Relaxed point defects in SiGe9Al2Ga2O26 (P-1)

Each is one defect in a periodic cell, named by the atoms that it adds and removes. Nearby atoms may have rearranged, and its site needn't be the most stable one. Unless it was free, the lattice is the bulk crystal's, which may come from another functional.

One interstitial H atom (Al6Ga6Ge27HO78Si3, charge +1), loosely relaxed in r2SCAN+rVV10:
121
Lattice="7.3698 -6.47 -0.0013 -8.432 -6.453 0.004 -0.0629 -1.3319 -10.7343" pbc="T T T"
Ge -2.199 -11.026 -10.717
Si 2.022 -7.798 -10.73
O 1.518 -12.065 -10.626
O -0.595 -5.595 -10.635
O 4.674 -5.605 -10.622
O -1.124 -12.542 -10.26
O -3.226 -6.079 -10.263
O 2.036 -6.087 -10.248
O -1.764 -7.852 -9.734
O 3.505 -7.863 -9.735
O -7.024 -7.847 -9.742
O -4.306 -8.19 -9.282
O 0.97 -8.216 -9.282
O 6.237 -8.223 -9.296
Ge 0.413 -12.526 -9.166
Ge -1.689 -6.057 -9.164
Ge 3.575 -6.068 -9.152
Ge 4.669 -9.257 -9.142
Ge -5.87 -9.245 -9.121
Ge -0.608 -9.241 -9.129
O 3.143 -10.361 -8.985
O -2.133 -10.345 -8.962
O 1.028 -3.884 -8.972
O -1.643 -4.264 -8.557
O -4.803 -10.723 -8.544
O 0.459 -10.725 -8.549
O -5.423 -6.068 -8.06
O -0.12 -6.084 -8.128
O 5.15 -6.098 -8.123
O -0.644 -13.022 -7.712
O 2.535 -6.551 -7.678
O -2.745 -6.533 -7.69
Ge 2.036 -10.733 -7.552
Ge 6.213 -7.516 -7.557
Ge -3.24 -10.758 -7.505
Ge -4.313 -7.485 -7.537
Ge 0.953 -7.481 -7.546
Ge -0.081 -4.291 -7.514
O -5.845 -8.561 -7.377
O -0.576 -8.569 -7.38
O 4.683 -8.59 -7.389
O -3.264 -8.963 -6.785
O 1.999 -8.978 -6.803
O -0.1 -2.504 -6.791
O -1.703 -10.888 -6.386
O -3.872 -4.437 -6.376
O 1.442 -4.423 -6.39
Ga -0.478 -12.355 -6.008
Ga -2.516 -5.79 -5.994
Ga 2.752 -5.774 -5.99
O -0.964 -4.866 -5.975
O 4.324 -4.88 -5.967
O 1.047 -11.272 -5.899
Al 3.724 -9.063 -5.921
Al -1.555 -9.041 -5.926
Al 1.637 -2.605 -5.913
O -4.438 -6.858 -5.704
O 0.824 -6.863 -5.717
O 6.125 -6.881 -5.716
H 0.488 -10.379 -5.38
O -7.247 -7.394 -5.015
O -1.989 -7.398 -5.027
O 3.251 -7.392 -5.021
Al -2.779 -11.661 -4.811
O -0.104 -9.452 -4.833
O -5.458 -9.391 -4.757
Al -4.863 -5.217 -4.804
Al 0.372 -5.199 -4.822
O -2.317 -2.923 -4.77
Ga -3.907 -8.464 -4.738
Ga 1.415 -8.373 -4.718
Ga -0.743 -2.031 -4.747
O -2.552 -9.819 -4.356
O 2.649 -9.837 -4.349
O 0.567 -3.38 -4.346
O -1.054 -11.752 -3.932
O -3.159 -5.292 -3.945
O 2.108 -5.299 -3.945
O -5.846 -5.687 -3.354
O -0.58 -5.694 -3.356
O 4.695 -5.684 -3.349
Ge -1.085 -9.992 -3.187
Ge -7.376 -6.776 -3.184
Ge -2.112 -6.772 -3.194
Ge 3.166 -6.757 -3.181
Ge -3.183 -3.497 -3.228
Ge 2.091 -3.512 -3.222
O -0.525 -1.254 -3.059
O -3.679 -7.723 -3.042
O 1.59 -7.702 -3.019
O -1.001 -8.187 -2.67
O -6.304 -8.173 -2.603
O 4.228 -8.175 -2.614
O 0.489 -10 -2.184
O -1.621 -3.533 -2.188
O 3.651 -3.54 -2.178
O -2.194 -10.365 -1.751
O -4.292 -3.911 -1.771
O 0.981 -3.919 -1.764
Ge -4.734 -8.199 -1.569
Ge 0.532 -8.199 -1.566
Ge -5.817 -5.016 -1.605
Ge -0.553 -5.012 -1.611
Ge 4.712 -5.016 -1.596
Ge -1.566 -1.735 -1.584
O -2.118 -6.065 -1.45
O 3.143 -6.05 -1.441
O -7.394 -6.041 -1.45
O -4.659 -6.403 -0.998
O 0.601 -6.408 -0.989
O 5.875 -6.41 -1.003
O -3.197 -8.177 -0.469
O 2.07 -8.184 -0.474
O -0.027 -1.717 -0.488
O -5.828 -8.661 -0.097
O -0.572 -8.66 -0.109
O -2.664 -2.199 -0.114
Ge 3.146 -9.7 -0.018
Si -3.18 -6.462 0.001
Si 7.357 -6.475 -0.007
Ge 1.037 -3.236 -0.001

One interstitial H atom (Al6Ga6Ge27HO78Si3, charge -1), loosely relaxed in r2SCAN+rVV10:
121
Lattice="7.3698 -6.47 -0.0013 -8.432 -6.453 0.004 -0.0629 -1.3319 -10.7343" pbc="T T T"
Si -3.225 -7.814 -10.697
Ge -4.257 -4.568 -10.726
Ge 0.992 -4.575 -10.718
O 1.555 -12.078 -10.621
O -0.57 -5.616 -10.609
O 4.723 -5.63 -10.643
O -1.038 -12.604 -10.315
O 2.047 -6.112 -10.279
O -3.192 -6.093 -10.243
O 3.529 -7.882 -9.758
O -6.986 -7.877 -9.712
O -1.757 -7.9 -9.692
O -4.306 -8.175 -9.254
O 0.987 -8.226 -9.293
O 6.268 -8.22 -9.291
Ge 0.456 -12.542 -9.151
Ge 3.579 -6.096 -9.189
O -1.832 -10.632 -9.051
Ge -5.84 -9.275 -9.099
Ge -0.552 -9.312 -9.145
Ge 4.703 -9.265 -9.129
Ge -1.672 -6.085 -9.129
O 3.179 -10.362 -8.967
O 1.007 -3.874 -8.974
O 0.576 -10.736 -8.576
O 3.494 -4.378 -8.593
O -1.615 -4.271 -8.552
H -3.231 -9.438 -8.189
O -5.353 -6.099 -8.083
O -0.098 -6.098 -8.115
O 5.147 -6.115 -8.143
O -0.61 -12.983 -7.688
O 2.545 -6.601 -7.699
O -2.721 -6.509 -7.66
Ge -3.224 -10.784 -7.577
Ge 2.073 -10.77 -7.493
Ge 0.963 -7.515 -7.542
Ge 6.255 -7.486 -7.549
Ge -0.068 -4.295 -7.503
O -0.572 -8.6 -7.386
O 4.723 -8.572 -7.389
Ge -4.284 -7.48 -7.435
O -5.804 -8.592 -7.347
O 2.029 -8.969 -6.786
O -0.07 -2.497 -6.793
O -1.73 -10.848 -6.367
O -3.287 -8.69 -6.397
O -3.786 -4.378 -6.375
O 1.458 -4.428 -6.386
Ga -0.408 -12.214 -5.987
O 1.155 -11.298 -5.961
Ga 2.774 -5.79 -6.038
O -0.94 -4.857 -5.965
O 4.319 -4.849 -6.006
Al -1.56 -8.996 -5.872
Al 3.761 -9.03 -5.915
Ga -2.513 -5.775 -5.942
Al 1.65 -2.604 -5.899
O 0.868 -6.866 -5.718
O 6.131 -6.858 -5.73
O -4.436 -6.738 -5.619
O -7.249 -7.376 -5.026
O 3.3 -7.372 -5.036
O -1.879 -7.279 -4.943
Al -2.774 -11.61 -4.847
O -0.184 -9.366 -4.77
Ga 1.381 -8.464 -4.765
Al -4.881 -5.154 -4.794
Al 0.397 -5.211 -4.817
O -2.279 -2.892 -4.757
Ga -0.71 -1.987 -4.759
O -5.462 -9.38 -4.73
Ga -3.929 -8.417 -4.681
O -2.57 -9.822 -4.287
O 2.688 -9.815 -4.335
O 0.578 -3.375 -4.346
O -1.021 -11.756 -3.95
O 2.12 -5.29 -3.934
O -3.14 -5.249 -3.893
O 4.718 -5.686 -3.37
O -5.815 -5.681 -3.337
O -0.541 -5.661 -3.32
Ge -1.04 -9.964 -3.233
Ge -7.349 -6.765 -3.201
Ge 3.181 -6.759 -3.215
Ge -2.072 -6.75 -3.169
Ge -3.151 -3.486 -3.216
Ge 2.1 -3.506 -3.212
O 1.61 -7.712 -3.067
O -0.494 -1.257 -3.051
O -3.648 -7.702 -3
O -6.272 -8.165 -2.604
O -1.002 -8.172 -2.609
O 4.249 -8.167 -2.608
O 0.526 -10.008 -2.196
O -1.596 -3.525 -2.165
O 3.673 -3.541 -2.173
O -2.143 -10.391 -1.775
O -4.257 -3.909 -1.751
O 0.995 -3.902 -1.752
Ge 0.577 -8.198 -1.604
Ge -5.787 -5.013 -1.598
Ge -0.526 -5.007 -1.587
Ge 4.744 -5.023 -1.615
Ge -1.544 -1.732 -1.582
Ge -4.708 -8.206 -1.546
O -7.345 -6.075 -1.451
O 3.173 -6.057 -1.464
O -2.087 -6.06 -1.417
O -4.63 -6.411 -0.974
O 0.648 -6.405 -1.012
O 5.909 -6.422 -1.009
O 2.116 -8.187 -0.493
O -0.006 -1.729 -0.481
O -3.172 -8.199 -0.426
O -0.49 -8.651 -0.167
O -5.825 -8.657 -0.103
O -2.63 -2.207 -0.105
Ge -2.04 -9.737 -0.04
Si -8.395 -6.482 -0.003
Si 2.107 -6.484 -0.014
